Relaxed surfaces of V2O5 (C2/m)

Miller indices refer to the conventional cell with roughly a = 15.3 Å, b = 3.6 Å, c = 10.1 Å, beta = 109.8°. A slab's termination, or an adsorbate's site, needn't be the most stable one. Unless it was free, the lattice is the bulk crystal's, which may come from another functional.

A (31-2) slab (60 O and 24 V atoms), relaxed in r2SCAN with the first 40 atoms held:
84
Lattice="9.3963 0 0 2.4087 10.2525 0 0 0 27.5037" pbc="T T F"
O 7.035 8.668 11.428
O 2.484 0.148 11.468
O 0.501 1.595 11.742
V 3.992 2.016 11.84
O 6.126 6.178 11.754
O 8.012 3.619 11.856
O 4.95 3.223 12.068
V 8.624 10.041 12.06
V 7.295 7.056 12.272
O 7.368 1.096 12.393
V 9.849 5.389 12.513
V 8.52 2.404 12.725
O 2.798 9.222 12.717
V 1.347 0.177 12.945
O 9.132 8.826 12.929
O 4.838 0.598 13.043
O 1.622 6.268 13.031
O 2.855 2.045 13.317
O 10.108 3.777 13.357
O 8.361 5.917 13.527
O 6.754 7.624 13.977
O 5.007 9.765 14.147
O 0.455 1.244 14.187
O 7.868 2.691 14.46
O 4.097 7.274 14.472
V 1.963 3.112 14.559
O 5.983 4.716 14.575
V 4.187 0.885 14.779
O 2.921 4.319 14.787
V 5.266 8.152 14.991
O 5.339 2.193 15.111
V 7.82 6.486 15.231
O 7.756 0.066 15.436
V 6.491 3.501 15.443
O 7.103 9.922 15.648
V 8.715 1.274 15.664
O 8.989 7.364 15.75
O 2.809 1.695 15.762
O 0.826 3.142 16.036
O 8.08 4.873 16.075
O 7.656 8.471 6.217
V 8.168 8.639 7.692
O 9.825 9.427 7.761
O 9.887 4.988 8.582
O 8.387 7.075 8.574
O 3.096 4.494 8.729
O 7.042 9.445 8.662
O 0.846 2.513 9.014
O 2.548 0.525 9.072
V 10.603 9.196 9.299
O 10.937 7.448 9.402
V 9.594 6.304 9.54
V 1.898 3.964 9.586
O 2.51 10.201 9.593
O 5.006 8.221 9.864
V 1.393 1.267 10.026
V 5.919 9.47 10.13
O 9.413 9.494 10.407
O 4.832 0.937 10.72
O 2.624 2.682 10.66
O 1.329 5.094 10.845
O 8.754 6.423 11.187
O 6.361 7.119 16.317
O 4.389 8.448 16.658
O 0.686 0.607 16.844
O 7.874 2.353 16.784
O 5.702 4.048 17.097
V 9.196 4.072 17.374
V 1.917 2.022 17.478
O 10.109 5.321 17.64
O 3.209 3.341 17.91
V 3.821 9.578 17.918
V 5.521 7.238 17.964
O 4.178 6.094 18.102
V 4.512 4.346 18.204
O 0.762 2.764 18.431
O 2.464 0.777 18.49
O 8.073 4.097 18.841
O 2.622 9.048 18.775
O 6.728 6.467 18.93
O 5.228 8.553 18.922
O 5.29 4.115 19.742
V 6.947 4.902 19.811
O 7.459 5.071 21.287

A (31-3) slab (75 O and 30 V atoms), relaxed in r2SCAN:
105
Lattice="9.3963 0 0 0.38 11.67 0 0 0 26.3325" pbc="T T F"
O 2.548 4.122 6.185
O 6.696 0.693 6.751
O 0.863 2.205 7.399
V 1.971 3.647 7.569
O 2.602 0.207 7.673
O 5.165 10.636 7.785
V 5.946 0.22 8.054
O 7.796 8.97 8.149
O 0.473 11.313 8.107
V 1.26 0.875 8.429
O 8.772 6.593 8.439
O 1.259 4.919 8.451
O 3.159 2.913 8.645
O 6.132 6.762 8.721
V 8.767 10.143 8.919
O 3.035 9.438 8.99
O 5.18 1.386 9.086
V 3.83 10.774 9.058
V 7.445 7.439 9.226
O 7.442 11.296 9.419
O 8.063 3.845 9.569
V 0.433 5.914 9.741
O 2.316 0.356 9.999
O 0.478 1.868 10.031
V 4.158 2.668 10.094
O 1.528 6.956 10.12
O 9.483 9.447 10.124
O 5.076 3.92 10.192
O 5.021 10.612 10.48
V 8.665 3.037 10.779
O 8.296 6.554 10.777
O 6.828 8.491 10.766
V 6.258 0.436 10.998
O 7.444 1.669 11.018
O 0.65 4.476 11.067
O 4.183 8.207 11.306
O 2.861 2.876 11.379
O 4.828 1.439 11.534
V 1.329 0.907 11.587
V 5.333 9.19 11.646
O 0.714 11.402 11.814
O 5.999 5.715 12.043
O 7.024 11.095 12.147
O 2.827 5.414 12.3
V 7.792 7.577 12.251
O 7.897 3.718 12.435
V 1.912 4.154 12.365
O 0.522 2.277 12.507
O 8.997 8.494 12.586
O 2.655 0.584 12.802
V 6.533 4.715 13.14
O 6.34 8.359 13.134
V 4.144 2.083 13.193
O 5.339 3.399 13.166
O 4.717 10.109 13.198
O 8.022 6.215 13.531
O 2.06 9.974 13.747
O 0.759 4.521 13.826
O 2.781 3.08 13.897
O 7.85 1.384 14.033
V 8.765 2.644 13.968
V 3.266 10.891 14.082
O 4.033 7.373 14.185
O 4.678 1.083 14.29
O 0.947 7.066 14.519
V 9.349 5.891 14.746
V 5.724 9.278 14.687
O 5.85 5.359 14.798
O 7.817 3.922 14.953
O 6.875 10.262 15.027
O 0.631 2.322 15.265
O 3.233 5.129 15.314
V 4.42 6.362 15.334
O 2.382 0.244 15.556
V 2.012 3.761 15.553
O 4.229 9.977 15.567
O 6.036 7.856 15.853
O 5.602 2.878 16.141
V 6.52 4.13 16.239
O 1.574 9.021 16.208
O 9.53 11.512 16.213
O 0.804 4.931 16.302
O 8.362 6.442 16.333
V 0.848 0.884 16.592
O 2.614 2.953 16.763
O 3.616 7.172 16.914
V 3.612 11.029 17.107
O 5.497 5.412 17.247
V 7.227 7.695 17.274
O 8.022 9.03 17.342
V 2.291 8.325 17.414
O 4.546 0.036 17.612
O 7.518 3.885 17.687
O 1.906 0.205 17.893
O 9.418 1.879 17.882
V 9.417 5.923 17.903
O 1.189 7.155 18.225
O 3.261 9.498 18.183
V 4.732 6.578 18.279
O 5.892 7.832 18.548
O 8.076 6.591 18.66
V 8.706 3.151 18.764
O 0.418 4.593 18.934
O 3.982 6.105 19.582
O 8.129 2.676 20.147

A (100) slab (60 O and 24 V atoms), relaxed in r2SCAN:
84
Lattice="7.1298 0 0 0 10.1541 0 0 0 29.0299" pbc="T T F"
O 0 9.779 7.202
O 1.883 2.603 8.124
O 5.247 2.603 8.124
O 1.851 5.371 8.748
O 5.279 5.371 8.748
V 0 9.62 8.767
O 3.565 8.059 8.873
O 1.913 0.01 9.071
O 5.217 0.01 9.071
O 0 8.017 9.098
V 3.565 9.539 9.402
V 1.796 1.967 9.539
V 5.334 1.967 9.539
O 0 1.46 9.754
O 3.565 1.58 10.01
V 1.778 5.284 10.294
V 5.352 5.284 10.294
O 1.747 3.481 10.645
O 5.383 3.481 10.645
O 0 5.606 10.732
O 3.565 5.542 10.869
O 1.816 7.163 10.997
O 5.313 7.163 10.997
O 3.565 9.253 11.226
O 0 9.327 11.296
V 0 7.52 11.409
V 3.565 7.364 11.569
O 1.783 1.104 11.905
O 5.347 1.104 11.905
V 0 0.654 12.285
V 3.565 0.764 12.267
O 0 2.7 12.54
O 3.565 2.719 12.562
V 1.763 3.227 12.814
V 5.367 3.227 12.814
O 1.751 4.802 12.874
O 5.379 4.802 12.874
O 0 7.343 12.957
O 3.565 7.307 13.12
O 3.565 0.186 13.714
O 0 0.17 13.767
O 1.774 2.711 14.515
O 5.356 2.711 14.515
O 3.565 5.237 15.316
O 0 5.253 15.263
O 3.565 8.27 15.91
O 0 8.234 16.073
O 1.751 0.621 16.155
O 5.379 0.621 16.155
V 1.763 2.195 16.216
V 5.367 2.195 16.216
O 0 2.723 16.49
O 3.565 2.704 16.468
V 0 4.769 16.745
V 3.565 4.659 16.762
O 1.783 4.319 17.124
O 5.347 4.319 17.124
V 3.565 8.212 17.461
V 0 8.057 17.621
O 0 6.249 17.734
O 3.565 6.323 17.804
O 1.816 8.414 18.033
O 5.313 8.414 18.033
O 3.565 10.035 18.161
O 0 9.971 18.297
O 1.747 1.942 18.385
O 5.383 1.942 18.385
V 1.778 0.139 18.736
V 5.352 0.139 18.736
O 3.565 3.842 19.02
O 0 3.962 19.276
V 1.796 3.455 19.491
V 5.334 3.455 19.491
V 3.565 6.038 19.628
O 0 7.56 19.932
O 1.913 5.413 19.958
O 5.217 5.413 19.958
O 3.565 7.518 20.157
O 1.851 0.051 20.282
O 5.279 0.051 20.282
V 0 5.957 20.263
O 1.883 2.82 20.905
O 5.247 2.82 20.905
O 0 5.798 21.828

A (10-1) slab (45 O and 18 V atoms), relaxed in r2SCAN with the first 23 atoms held:
63
Lattice="3.5649 0 0 0 15.2238 0 0 0 28.5475" pbc="T T F"
O 0 13.624 11.616
O 1.782 3.181 12.106
V 1.782 4.737 12.186
O 1.782 7.164 12.285
O 0 5.181 12.503
V 0 7.608 12.602
O 0 9.165 12.682
O 1.782 13.945 13.171
O 0 0.957 13.312
V 0 13.565 13.617
O 0 12.066 14.021
O 1.782 5.035 14.207
O 0 7.086 14.384
V 0 1.382 14.831
O 0 3.156 14.807
V 0 4.93 14.782
O 0 14.449 15.229
O 1.782 1.276 15.406
O 0 9.469 15.593
V 0 7.971 15.996
O 0 5.355 16.301
O 1.782 7.59 16.442
O 0 12.371 16.931
O 0 11.008 5.737
O 0 13.592 7.145
V 0 11.66 7.159
O 1.782 0.436 7.374
O 1.782 11.825 7.663
V 1.782 14.132 7.717
O 0 4.623 8.206
O 1.782 6.908 8.447
V 1.782 4.375 8.745
O 0 10.503 8.684
O 1.782 2.875 9.16
V 1.782 10.597 9.398
O 1.782 13.956 9.386
V 1.782 7.213 10.003
O 1.782 9.063 10.091
O 1.782 5.218 10.363
O 0 7.252 10.534
O 1.782 11.6 10.614
O 1.782 0.537 11.191
V 1.782 14.215 11.281
O 0 1.152 17.077
V 0 13.92 17.069
O 1.782 14.369 17.324
V 1.782 1.6 17.45
O 1.782 3.159 17.508
O 1.782 10.325 17.887
O 0 7.907 17.961
V 1.782 7.593 18.492
O 0 14.196 19.033
O 1.782 6.138 19.055
O 1.782 1.085 19.189
V 1.782 10.454 19.456
V 1.782 14.054 19.655
O 1.782 12.375 19.789
O 1.782 8.667 19.9
O 0 10.57 19.963
O 1.782 3.309 20.614
V 1.782 1.769 20.873
O 1.782 14.616 21.152
O 0 1.518 21.387

A (11-1) slab (60 O and 24 V atoms), relaxed in r2SCAN:
84
Lattice="7.9292 0 0 3.6557 9.8768 0 0 0 27.5206" pbc="T T F"
O 7.003 9.415 6.214
O 2.572 4.853 7.105
O 1.591 1.152 7.215
V 3.075 0.192 7.616
O 8.259 6.045 7.655
O 8.155 3.281 7.942
O 4.314 1.361 7.974
V 9.326 4.705 8.134
O 7.165 0.842 8.412
O 7.884 8.708 8.549
V 0.697 1.76 8.597
O 2.399 3.138 9.035
V 9.439 9.681 9.036
V 7.79 6.933 9.147
O 6.262 6.629 9.215
O 2.076 0.508 9.47
O 4.965 3.541 9.543
V 3.879 2.418 9.56
O 10.225 8.44 9.588
O 9.179 5.555 9.798
O 5.116 0.702 10.333
O 8.427 2.038 10.542
O 8.101 7.29 10.996
V 1.634 0.509 11.279
O 3.423 2.175 11.34
O 7.137 4.305 11.401
O 4.191 9.291 11.43
V 9.304 5.866 11.65
O 2.771 6.507 11.853
O 6.806 9.511 11.905
V 7.745 2.965 11.972
O 6.327 1.9 12.211
O 1.643 4.099 12.154
V 4.967 0.787 12.261
O 5.725 7.091 12.298
V 7.097 7.789 12.496
O 9.221 9.294 12.774
O 1.384 1.537 12.851
V 3.09 3.184 12.889
O 4.227 4.25 12.861
O 8.336 6.384 13.186
O 4.069 1.547 13.639
O 7.783 3.153 13.882
O 7.172 8.193 14.334
V 0.832 1.516 14.632
O 7.625 0.45 14.659
O 2.539 3.163 14.669
O 6.286 5.283 14.747
V 8.411 6.787 15.025
O 9.782 7.485 15.223
O 5.524 2.8 15.309
V 6.885 3.913 15.26
O 2.279 0.601 15.367
V 4.107 1.735 15.549
O 8.701 5.065 15.616
O 4.807 8.069 15.667
V 6.204 8.711 15.87
O 4.715 0.394 16.12
O 3.387 5.285 16.091
O 8.429 2.525 16.181
V 2.289 4.19 16.242
O 7.407 7.286 16.524
O 3.425 2.662 16.979
O 6.735 3.997 17.188
O 6.328 9.022 17.723
O 5.282 6.137 17.932
O 6.887 1.159 17.978
V 7.973 2.282 17.96
O 1.847 4.192 18.051
O 9.246 7.948 18.305
V 7.717 7.643 18.374
O 1.523 1.562 18.486
V 6.069 4.896 18.485
V 3.226 2.94 18.923
O 7.623 5.869 18.972
O 4.687 3.858 19.108
V 6.181 9.872 19.387
O 7.538 3.339 19.546
O 3.697 1.419 19.579
V 8.777 4.507 19.905
O 7.248 8.531 19.865
O 2.331 3.548 20.305
O 5.006 9.723 20.416
O 8.505 5.162 21.306
